Relaxed surfaces of Ni2NbAl (Fm-3m)

Miller indices refer to the conventional cell with roughly a = 6.0 Å. A slab's termination, or an adsorbate's site, needn't be the most stable one. Unless it was free, the lattice is the bulk crystal's, which may come from another functional.

A (110) slab (4 Al, 4 Nb and 8 Ni atoms), relaxed in RPBE:
16
Lattice="4.2679 0 0 0 6.0358 0 0 0 21.1819" pbc="T T F"
Nb 0 0 7.329
Al 0 3.018 7.396
Ni 2.134 1.473 7.566
Ni 2.134 4.562 7.566
Ni 0 1.419 9.386
Ni 0 4.617 9.386
Nb 2.134 3.018 9.545
Al 2.134 0 9.597
Nb 0 0 11.637
Al 0 3.018 11.585
Ni 2.134 1.599 11.796
Ni 2.134 4.436 11.796
Ni 0 1.545 13.616
Ni 0 4.491 13.616
Al 2.134 0 13.786
Nb 2.134 3.018 13.853

A (110) slab with O added as an adsorbate (8 Al, 8 Nb, 16 Ni and 1 O atoms), relaxed in RPBE with the first 16 atoms held:
33
Lattice="4.2679 6.0358 0 -4.2679 6.0358 0 0 0 21.1819" pbc="T T F"
Nb 0 0 6.079
Al 0 3.018 6.146
Nb 0 6.036 6.079
Al 0 9.054 6.146
Ni -2.134 4.562 6.316
Ni 2.134 4.562 6.316
Ni -2.134 7.509 6.316
Ni 2.134 7.509 6.316
Ni 0 1.419 8.136
Ni 0 4.617 8.136
Ni 0 7.454 8.136
Ni 0 10.653 8.136
Nb -2.134 3.018 8.295
Nb 2.134 3.018 8.295
Al -2.134 6.036 8.347
Al 2.134 6.036 8.347
Al 0 3.018 10.308
Nb 0 6.11 10.379
Al 0 9.054 10.366
Nb 0 11.998 10.378
Ni -2.093 4.391 10.575
Ni 2.093 4.391 10.575
Ni -2.175 7.68 10.576
Ni 2.175 7.68 10.576
Ni 0 1.273 12.355
Ni 0 4.761 12.356
Ni 0 7.671 12.417
Ni 0 10.438 12.416
Al -2.133 6.036 12.503
Al 2.133 6.036 12.503
Nb -1.936 3.018 12.687
Nb 1.936 3.018 12.687
O 0 3.015 13.553

A (110) slab with O added as an adsorbate (8 Al, 8 Nb, 16 Ni and 1 O atoms), relaxed in RPBE with the first 16 atoms held:
33
Lattice="4.2679 6.0358 0 -4.2679 6.0358 0 0 0 21.1819" pbc="T T F"
Nb 0 0 6.079
Al 0 3.018 6.146
Nb 0 6.036 6.079
Al 0 9.054 6.146
Ni -2.134 4.562 6.316
Ni 2.134 4.562 6.316
Ni -2.134 7.509 6.316
Ni 2.134 7.509 6.316
Ni 0 1.419 8.136
Ni 0 4.617 8.136
Ni 0 7.454 8.136
Ni 0 10.653 8.136
Nb -2.134 3.018 8.295
Nb 2.134 3.018 8.295
Al -2.134 6.036 8.347
Al 2.134 6.036 8.347
Al 0.014 9.037 10.293
Al 0.028 3.035 10.383
Nb 0.022 6.043 10.397
Ni -2.138 7.584 10.444
Nb 0 12.059 10.386
Ni -2.07 4.451 10.53
Ni 2.179 4.463 10.542
Ni 2.151 7.625 10.536
Ni -0.001 7.642 12.345
Ni 0.094 10.457 12.274
Ni 0.01 1.484 12.355
Ni -0.12 4.578 12.469
Al -2.146 6.076 12.531
Al 2.146 6.04 12.634
Nb 2.148 9.021 12.604
Nb 2.102 3.079 12.658
O 1.58 4.609 13.736

A (110) slab with O added as an adsorbate (8 Al, 8 Nb, 16 Ni and 1 O atoms), relaxed in RPBE with the first 16 atoms held:
33
Lattice="4.2679 6.0358 0 -4.2679 6.0358 0 0 0 21.1819" pbc="T T F"
Nb 0 0 6.079
Al 0 3.018 6.146
Nb 0 6.036 6.079
Al 0 9.054 6.146
Ni -2.134 4.562 6.316
Ni 2.134 4.562 6.316
Ni -2.134 7.509 6.316
Ni 2.134 7.509 6.316
Ni 0 1.419 8.136
Ni 0 4.617 8.136
Ni 0 7.454 8.136
Ni 0 10.653 8.136
Nb -2.134 3.018 8.295
Nb 2.134 3.018 8.295
Al -2.134 6.036 8.347
Al 2.134 6.036 8.347
Al 0.031 3.018 10.348
Al -0.031 9.054 10.348
Nb 0 0 10.393
Nb 0 6.036 10.393
Ni -2.134 4.404 10.51
Ni 2.134 4.507 10.455
Ni -2.134 7.565 10.455
Ni 2.134 7.668 10.51
Ni -0.005 1.52 12.341
Ni -0.005 4.516 12.341
Ni 0.005 7.556 12.341
Ni 0.005 10.551 12.341
Al -2.134 6.018 12.494
Al 2.134 6.053 12.494
Nb -2.134 3.018 12.595
Nb 2.134 3.018 12.938
O 2.134 3.018 14.67
